Relaxed structures: V2Pd2C

Films of V2Pd2C with (10-11) faces were cut to different thicknesses. Each has the bulk's composition, and bare surfaces. Indices refer to the conventional cell of the ordered crystal (R-3m). The in-plane lattice was held at the bulk's, and all atoms relaxed.

The (10-11) surface of V2Pd2C (R-3m), 4.9 Å film, relaxed in r2SCAN:
10
Lattice="2.8544 0 0 -1.4272 8.7969 0 0 0 17.2788" pbc="T T F"
V 0 1.381 6.822
Pd 1.427 3.483 7.165
C 1.427 0.164 7.317
Pd 0 5.831 7.777
V 1.427 7.945 8.308
V 1.427 1.542 8.971
Pd 0 3.656 9.502
C 0 0.526 9.962
Pd 1.427 6.004 10.114
V 0 8.106 10.457

The (10-11) surface of V2Pd2C (R-3m), 4.9 Å film, relaxed in PBEsol:
10
Lattice="2.8311 0 0 -1.4156 8.7537 0 0 0 17.2788" pbc="T T F"
V 0 1.366 6.776
Pd 1.416 3.452 7.196
C 1.416 0.167 7.322
Pd 0 5.794 7.771
V 1.416 7.91 8.293
V 1.416 1.53 8.986
Pd 0 3.647 9.508
C 0 0.52 9.956
Pd 1.416 5.989 10.083
V 0 8.075 10.502

The (10-11) surface of V2Pd2C (R-3m), 7.3 Å film, relaxed in r2SCAN:
15
Lattice="2.8544 0 0 -1.4272 8.7969 0 0 0 19.7199" pbc="T T F"
V 0 1.459 6.725
Pd 1.427 3.555 7.221
C 1.427 0.218 7.251
Pd 0 5.908 7.814
V 1.427 8.056 8.243
V 1.427 1.544 8.905
Pd 0 3.661 9.588
C 0 0.46 9.86
Pd 1.427 6.056 10.132
V 0 8.173 10.815
V 0 1.661 11.477
Pd 1.427 3.809 11.906
C 1.427 0.702 12.469
Pd 0 6.162 12.499
V 1.427 8.258 12.995

The (10-11) surface of V2Pd2C (R-3m), 7.3 Å film, relaxed in PBEsol:
15
Lattice="2.8311 0 0 -1.4156 8.7537 0 0 0 19.7199" pbc="T T F"
V 0 1.446 6.72
C 1.416 0.215 7.261
Pd 1.416 3.529 7.253
Pd 0 5.862 7.828
V 1.416 8.008 8.253
V 1.416 1.532 8.914
Pd 0 3.648 9.595
C 0 0.458 9.86
Pd 1.416 6.022 10.125
V 0 8.138 10.806
V 0 1.661 11.467
Pd 1.416 3.807 11.892
C 1.416 0.701 12.459
Pd 0 6.14 12.467
V 1.416 8.224 13

The (10-11) surface of V2Pd2C (R-3m), 9.8 Å film, relaxed in r2SCAN:
20
Lattice="2.8544 0 0 -1.4272 8.7969 0 0 0 22.161" pbc="T T F"
V 0 1.503 6.704
C 1.427 0.251 7.215
Pd 1.427 3.595 7.239
Pd 0 5.926 7.873
V 1.427 8.08 8.202
V 1.427 1.57 8.873
Pd 0 3.708 9.631
C 0 0.471 9.822
Pd 1.427 6.109 10.192
V 0 8.235 10.769
V 0 1.712 11.392
Pd 1.427 3.838 11.969
C 1.427 0.679 12.339
Pd 0 6.239 12.53
V 1.427 8.377 13.289
V 1.427 1.867 13.959
Pd 0 4.021 14.288
C 0 0.9 14.946
Pd 1.427 6.352 14.922
V 0 8.444 15.457

The (10-11) surface of V2Pd2C (R-3m), 9.8 Å film, relaxed in PBEsol:
20
Lattice="2.8311 0 0 -1.4156 8.7537 0 0 0 22.161" pbc="T T F"
V 0 1.49 6.708
C 1.416 0.248 7.234
Pd 1.416 3.57 7.276
Pd 0 5.882 7.894
V 1.416 8.033 8.222
V 1.416 1.558 8.891
Pd 0 3.694 9.645
C 0 0.47 9.827
Pd 1.416 6.073 10.193
V 0 8.192 10.772
V 0 1.707 11.389
Pd 1.416 3.825 11.968
C 1.416 0.674 12.334
Pd 0 6.205 12.516
V 1.416 8.341 13.27
V 1.416 1.866 13.939
Pd 0 4.016 14.267
C 0 0.896 14.927
Pd 1.416 6.328 14.885
V 0 8.408 15.453
